Relaxed surfaces of Ru8PdZn7Sb8 (Fm-3m)

Miller indices refer to the conventional cell with roughly a = 11.9 Å. A slab's termination, or an adsorbate's site, needn't be the most stable one. Unless it was free, the lattice is the bulk crystal's, which may come from another functional.

A (111) slab (2 Pd, 16 Ru, 16 Sb and 14 Zn atoms), relaxed in r2SCAN+rVV10 with the first 20 atoms held:
48
Lattice="8.4312 0 0 -4.2156 7.3016 0 0 0 28.1881" pbc="T T F"
Ru -2.099 3.656 11.509
Ru 2.099 3.656 11.509
Ru 0 7.291 11.509
Sb 4.216 2.434 12.373
Sb 0 2.27 12.489
Sb -2.25 6.167 12.489
Sb 2.25 6.167 12.489
Ru 0 4.868 13.223
Pd 0 0 14.094
Zn 4.216 0 14.094
Zn -2.108 3.651 14.094
Zn 2.108 3.651 14.094
Ru 4.216 2.434 14.966
Sb 1.966 1.135 15.699
Sb 6.465 1.135 15.699
Sb 4.216 5.032 15.699
Sb 0 4.868 15.815
Ru 4.216 0.01 16.679
Ru 2.117 3.646 16.679
Ru 6.314 3.646 16.679
Zn 0 2.51 7.243
Zn -2.042 6.047 7.243
Zn 2.042 6.047 7.243
Ru 0 4.868 8.101
Sb 0 0 8.684
Sb 4.216 0.188 8.798
Sb 2.271 3.557 8.798
Sb 6.16 3.557 8.798
Ru 0 2.417 9.837
Ru -2.122 6.093 9.837
Ru 2.122 6.093 9.837
Zn 2.119 1.223 10.631
Zn 6.312 1.223 10.631
Zn 0 4.868 10.633
Zn 4.216 4.855 10.631
Zn 4.216 2.434 17.531
Zn 0 2.522 17.627
Zn -2.032 6.041 17.627
Zn 2.032 6.041 17.627
Ru 2.104 1.215 18.345
Ru 6.327 1.215 18.345
Ru 4.216 4.872 18.345
Sb 0 0 19.125
Sb -2.073 3.671 19.402
Sb 2.073 3.671 19.402
Sb 0 7.262 19.402
Ru 4.216 2.434 20.05
Pd 0 4.868 20.43

A (111) slab (2 Pd, 16 Ru, 16 Sb and 14 Zn atoms), relaxed in r2SCAN+rVV10 with the first 17 atoms held:
48
Lattice="8.4312 0 0 -4.2156 7.3016 0 0 0 27.3167" pbc="T T F"
Ru 0 2.424 11.509
Ru -2.117 6.09 11.509
Ru 2.117 6.09 11.509
Sb 0 4.868 12.373
Sb 2.25 1.299 12.489
Sb 6.182 1.299 12.489
Sb 4.216 4.704 12.489
Ru 0 0 13.223
Zn 0 2.434 14.094
Pd 4.216 2.434 14.094
Zn -2.108 6.085 14.094
Zn 2.108 6.085 14.094
Ru 0 4.868 14.966
Sb 4.216 0.164 15.699
Sb 2.25 3.569 15.699
Sb 6.182 3.569 15.699
Sb 0 0 15.815
Zn 2.071 1.195 7.216
Zn 6.361 1.195 7.216
Zn 4.216 4.911 7.216
Pd 0 4.868 7.672
Ru 0 0 8.049
Sb 4.216 2.434 8.658
Sb 0 2.566 8.814
Sb -1.994 6.019 8.814
Sb 1.994 6.019 8.814
Ru 2.122 1.225 9.831
Ru 6.31 1.225 9.831
Ru 4.216 4.852 9.831
Zn 0 0 10.622
Zn 4.216 0.004 10.645
Zn 2.112 3.649 10.645
Zn 6.32 3.649 10.645
Ru 0 2.452 16.668
Ru -2.093 6.076 16.668
Ru 2.093 6.076 16.668
Zn 0 4.868 17.539
Zn 2.03 1.172 17.621
Zn 6.401 1.172 17.621
Zn 4.216 4.958 17.621
Ru 4.216 0.012 18.346
Ru 2.118 3.645 18.346
Ru 6.313 3.645 18.346
Sb 4.216 2.434 19.133
Sb 0 2.4 19.395
Sb -2.137 6.102 19.395
Sb 2.137 6.102 19.395
Ru 0 4.868 20.058

A (110) slab (3 Pd, 24 Ru, 24 Sb and 21 Zn atoms), relaxed in r2SCAN+rVV10 with the first 24 atoms held:
72
Lattice="8.4312 0 0 0 11.9235 0 0 0 25.1008" pbc="T T F"
Zn 0 0 11.426
Zn 4.216 0 11.426
Ru 2.099 1.484 11.426
Ru 6.332 1.484 11.426
Sb 4.216 2.981 11.426
Sb 0 3.181 11.426
Pd 0 5.962 11.426
Zn 4.216 5.962 11.426
Sb 0 8.742 11.426
Sb 4.216 8.943 11.426
Ru 2.099 10.439 11.426
Ru 6.332 10.439 11.426
Sb 1.966 5.962 13.392
Sb 6.465 5.962 13.392
Ru 0 1.484 13.524
Zn 2.108 2.981 13.533
Zn 6.323 2.981 13.533
Ru 4.216 4.478 13.542
Ru 4.216 7.446 13.542
Zn 2.108 8.943 13.533
Zn 6.323 8.943 13.533
Ru 0 10.439 13.524
Sb 2.25 0 13.675
Sb 6.182 0 13.675
Zn 0 5.962 6.933
Zn 4.216 5.962 6.902
Sb 4.216 2.796 7.226
Sb 0 3.083 7.171
Sb 0 8.841 7.171
Sb 4.216 9.127 7.226
Zn 0 0 7.277
Ru 2.139 4.547 7.327
Ru 6.292 4.547 7.327
Ru 2.139 7.377 7.327
Ru 6.292 7.377 7.327
Pd 4.216 0 7.542
Sb 2.232 0 9.192
Sb 6.2 0 9.192
Ru 0 1.512 9.304
Zn 2.153 2.935 9.284
Zn 6.278 2.935 9.284
Ru 4.216 4.495 9.309
Ru 4.216 7.428 9.309
Zn 2.153 8.989 9.284
Zn 6.278 8.989 9.284
Ru 0 10.411 9.304
Sb 1.968 5.962 9.508
Sb 6.464 5.962 9.508
Zn 0 0 15.599
Pd 4.216 0 15.631
Sb 4.216 2.749 15.645
Sb 0 2.985 15.628
Ru 2.109 4.479 15.634
Ru 6.322 4.479 15.634
Zn 4.216 5.962 15.647
Ru 2.109 7.444 15.634
Ru 6.322 7.444 15.634
Sb 0 8.939 15.628
Sb 4.216 9.175 15.645
Zn 0 5.962 15.836
Sb 2.178 0 17.602
Sb 6.254 0 17.602
Ru 4.216 4.406 17.635
Ru 4.216 7.517 17.635
Ru 0 1.435 17.658
Ru 0 10.489 17.658
Zn 2.118 2.902 17.793
Zn 6.313 2.902 17.793
Zn 2.118 9.022 17.793
Zn 6.313 9.022 17.793
Sb 2.095 5.962 17.938
Sb 6.336 5.962 17.938

A (311) slab (3 Pd, 24 Ru, 24 Sb and 21 Zn atoms), relaxed in r2SCAN+rVV10 with the first 29 atoms held:
72
Lattice="8.4312 0 0 -4.2156 13.9816 0 0 0 24.7578" pbc="T T F"
Zn 0 6.355 10.358
Zn 4.216 6.355 10.358
Zn -2.108 13.346 10.358
Zn 2.108 13.346 10.358
Ru 4.216 3.824 10.805
Sb 0 1.357 11.075
Sb 4.216 1.271 11.256
Sb -1.966 8.39 11.317
Sb 1.966 8.39 11.317
Ru 2.117 5.722 11.7
Ru 6.314 5.722 11.7
Ru 4.216 12.716 11.715
Zn 2.108 3.178 12.155
Zn 6.323 3.178 12.155
Pd 0 10.168 12.155
Zn 4.216 10.168 12.155
Ru 2.099 0.633 12.61
Ru 6.332 0.633 12.61
Ru 4.216 7.621 12.595
Sb -1.966 11.947 12.993
Sb 1.966 11.947 12.993
Sb 0 5.084 13.054
Sb 4.216 4.999 13.235
Ru 0 2.531 13.505
Zn 0 0 13.953
Zn 4.216 0 13.953
Zn -2.108 6.991 13.953
Zn 2.108 6.991 13.953
Ru 4.216 11.45 14.4
Ru 0 10.457 7.426
Sb 4.216 7.501 7.525
Sb 1.931 0.652 7.799
Sb 6.5 0.652 7.799
Sb 0 7.882 7.776
Ru -1.95 12.059 8.196
Ru 1.95 12.059 8.196
Ru 4.216 5.002 8.278
Zn -2.215 9.538 8.381
Zn 2.215 9.538 8.381
Zn 4.216 2.475 8.483
Pd 0 2.403 8.719
Ru 4.216 0.016 8.951
Ru -2.083 7.019 9.044
Ru 2.083 7.019 9.044
Sb 1.932 4.33 9.319
Sb 6.499 4.33 9.319
Sb 4.216 11.509 9.368
Sb 0 11.396 9.782
Ru 4.216 8.915 9.882
Sb 0 8.932 14.55
Sb 4.216 8.907 14.849
Sb 2.277 2.078 14.913
Sb 6.154 2.078 14.913
Ru -2.088 13.315 15.297
Ru 2.088 13.315 15.297
Ru 0 6.278 15.371
Pd 4.216 3.923 15.582
Zn 0 3.817 15.901
Zn -2.242 10.757 15.959
Zn 2.242 10.757 15.959
Ru 0 1.289 16.119
Ru -1.978 8.226 16.171
Ru 1.978 8.226 16.171
Sb 2.309 5.625 16.553
Sb 6.122 5.625 16.553
Sb 0 12.513 16.651
Ru 0 9.934 16.904
Sb 4.216 12.616 16.88
Zn 4.216 7.889 17.344
Zn 1.985 0.719 17.449
Zn 6.446 0.719 17.449
Zn 0 7.522 17.667

A (331) slab (4 Pd, 32 Ru, 32 Sb and 28 Zn atoms), relaxed in r2SCAN+rVV10 with the first 36 atoms held:
96
Lattice="8.4312 0 0 4.2156 18.3754 0 0 0 25.7396" pbc="T T F"
Ru 2.117 5.325 11.016
Ru 6.314 5.325 11.016
Ru 8.431 14.503 11.027
Sb 6.182 13.024 11.221
Sb 10.681 13.024 11.221
Sb 4.216 3.673 11.405
Sb 8.431 3.869 11.359
Ru 8.431 11.614 11.708
Pd 4.216 0.967 12.043
Zn 8.431 0.967 12.043
Zn 6.323 10.155 12.043
Zn 10.539 10.155 12.043
Ru 4.216 8.696 12.378
Sb 4.216 16.441 12.727
Sb 8.431 16.636 12.681
Sb 1.966 7.286 12.865
Sb 6.465 7.286 12.865
Ru 4.216 5.807 13.059
Ru 6.332 14.984 13.07
Ru 10.53 14.984 13.07
Zn 2.108 4.352 13.411
Zn 6.323 4.352 13.411
Zn 4.216 13.54 13.411
Zn 8.431 13.54 13.411
Ru 8.431 2.897 13.763
Ru 6.332 12.095 13.751
Ru 10.53 12.095 13.751
Sb 2.25 1.418 13.957
Sb 6.182 1.418 13.957
Sb 8.431 10.443 14.141
Sb 4.216 10.638 14.095
Ru 8.431 0.008 14.444
Zn 4.216 7.737 14.778
Pd 8.431 7.737 14.778
Zn 6.323 16.925 14.778
Zn 10.539 16.925 14.778
Sb 8.431 2.683 7.12
Sb 4.215 2.775 7.389
Zn 4.215 18.224 7.637
Zn 8.431 18.213 7.669
Ru 2.13 1.313 7.761
Ru 6.3 1.313 7.761
Zn 2.149 9.259 8.002
Zn 6.282 9.258 8.001
Sb 2.069 6.273 8.424
Sb 6.361 6.273 8.425
Ru 4.215 7.883 8.377
Ru 6.293 16.984 8.396
Ru 10.569 16.984 8.396
Sb 8.431 15.512 8.582
Sb 4.215 15.285 8.656
Ru 4.216 4.802 9.002
Zn 2.01 3.442 9.231
Zn 6.421 3.441 9.232
Zn 8.432 12.58 9.318
Pd 4.216 12.675 9.566
Ru 8.431 1.88 9.651
Sb 8.431 9.785 9.789
Sb 4.215 9.95 9.992
Sb 2.245 0.514 10.21
Sb 6.186 0.514 10.21
Ru 4.215 17.402 10.319
Ru 2.086 8.223 10.372
Ru 6.345 8.222 10.371
Zn 8.431 6.75 10.533
Zn 4.215 6.784 10.654
Zn 6.285 15.892 10.669
Zn 10.578 15.892 10.669
Ru 8.431 15.49 15.121
Sb 8.431 5.082 15.41
Sb 4.216 4.843 15.451
Sb 6.207 14.033 15.589
Sb 10.656 14.033 15.59
Ru 8.431 12.54 15.749
Ru 2.1 3.405 15.795
Ru 6.331 3.405 15.795
Zn 8.431 1.941 16.154
Zn 4.216 2.006 16.291
Zn 6.296 11.096 16.257
Zn 10.566 11.096 16.257
Ru 2.118 0.508 16.448
Ru 6.313 0.508 16.448
Ru 4.215 9.583 16.441
Sb 2.031 8.197 16.694
Sb 6.4 8.197 16.694
Sb 8.431 17.468 16.802
Sb 4.216 17.321 16.936
Ru 4.216 6.789 17.092
Pd 4.216 14.722 17.077
Zn 2.057 5.441 17.545
Zn 6.375 5.441 17.545
Zn 8.432 14.326 17.457
Ru 8.431 3.914 17.731
Sb 2.097 2.426 18.33
Sb 6.335 2.425 18.33
Ru 8.431 0.974 18.5

A (211) slab (5 Pd, 40 Ru, 40 Sb and 35 Zn atoms), relaxed in r2SCAN+rVV10 with the first 48 atoms held:
120
Lattice="8.4312 0 0 0 20.6522 0 0 0 27.9701" pbc="T T F"
Sb 0 8.721 12.078
Ru 0 0.857 12.231
Zn 0 3.442 12.242
Pd 4.216 3.442 12.242
Sb 4.216 8.605 12.242
Ru 4.216 11.198 12.242
Zn 0 13.768 12.242
Zn 4.216 13.768 12.242
Ru 4.216 16.339 12.242
Sb 4.216 18.931 12.242
Ru 0 6.027 12.252
Sb 0 18.815 12.405
Sb 2.25 5.047 13.377
Sb 6.182 5.047 13.377
Zn 2.108 0 13.458
Zn 6.323 0 13.458
Ru 2.099 7.741 13.464
Ru 6.332 7.741 13.464
Zn 2.108 10.326 13.458
Zn 6.323 10.326 13.458
Ru 2.117 12.911 13.453
Ru 6.314 12.911 13.453
Sb 1.966 15.605 13.54
Sb 6.465 15.605 13.54
Sb 4.216 1.837 14.512
Sb 0 1.721 14.675
Ru 0 4.313 14.675
Zn 0 6.884 14.675
Zn 4.216 6.884 14.675
Ru 0 9.455 14.675
Sb 0 12.047 14.675
Ru 4.216 14.625 14.665
Pd 0 17.21 14.675
Zn 4.216 17.21 14.675
Ru 4.216 19.795 14.686
Sb 4.216 11.931 14.839
Sb 1.966 18.815 15.81
Sb 6.465 18.815 15.81
Ru 2.117 0.857 15.897
Ru 6.314 0.857 15.897
Zn 2.108 3.442 15.892
Zn 6.323 3.442 15.892
Ru 2.099 6.027 15.887
Ru 6.332 6.027 15.887
Zn 2.108 13.768 15.892
Zn 6.323 13.768 15.892
Sb 2.25 8.721 15.974
Sb 6.182 8.721 15.974
Sb 0 1.706 7.242
Ru 0 19.831 7.418
Sb 4.216 2.059 7.521
Ru 4.216 4.641 7.679
Zn 2.003 3.54 8.446
Zn 6.428 3.54 8.446
Sb 2.132 18.907 8.465
Sb 6.3 18.907 8.465
Ru 2.158 0.934 8.614
Ru 6.274 0.934 8.614
Ru 2.268 6.05 8.69
Ru 6.163 6.05 8.69
Sb 1.936 8.654 8.707
Sb 6.495 8.654 8.707
Sb 4.216 15.435 9.646
Sb 0 5.274 9.724
Zn 4.216 10.307 9.705
Zn 4.216 20.551 9.736
Zn 0 0.042 9.786
Ru 0 2.618 9.798
Ru 4.216 7.811 9.756
Pd 0 10.19 9.948
Sb 0 15.526 9.919
Ru 0 18.086 9.857
Ru 4.216 12.819 9.954
Sb 4.216 5.131 10.166
Sb 1.941 11.957 10.864
Sb 6.49 11.957 10.864
Zn 2.196 17.225 10.901
Zn 6.235 17.225 10.901
Zn 2.052 7.007 11.021
Zn 6.379 7.007 11.021
Ru 2.09 19.818 11.015
Ru 6.341 19.818 11.015
Sb 2.259 1.864 11.078
Sb 6.173 1.864 11.078
Ru 2.103 14.645 11.062
Ru 6.329 14.645 11.062
Sb 0 15.58 16.82
Pd 4.216 10.435 16.947
Zn 0 0.011 17.134
Zn 4.216 0.014 17.133
Ru 4.216 2.596 17.06
Ru 0 7.757 17.072
Sb 4.216 15.507 17.112
Ru 4.216 18.106 17.101
Ru 0 12.811 17.167
Sb 0 5.087 17.273
Zn 0 10.285 17.277
Sb 4.216 5.275 17.352
Sb 2.315 11.966 18.201
Sb 6.116 11.966 18.201
Zn 2.04 6.988 18.316
Zn 6.391 6.988 18.316
Ru 1.978 14.596 18.287
Ru 6.453 14.596 18.287
Ru 2.102 19.745 18.3
Ru 6.33 19.745 18.3
Sb 1.992 1.825 18.394
Sb 6.439 1.825 18.394
Zn 2.237 17.127 18.515
Zn 6.194 17.127 18.515
Pd 0 3.279 19.095
Ru 0 16.171 19.31
Zn 4.216 14.035 19.376
Ru 4.216 0.877 19.546
Zn 4.216 3.414 19.537
Zn 0 13.659 19.639
Sb 0 18.769 19.569
Sb 4.216 18.787 19.761
Zn 2.164 0.029 20.678
Zn 6.267 0.029 20.678
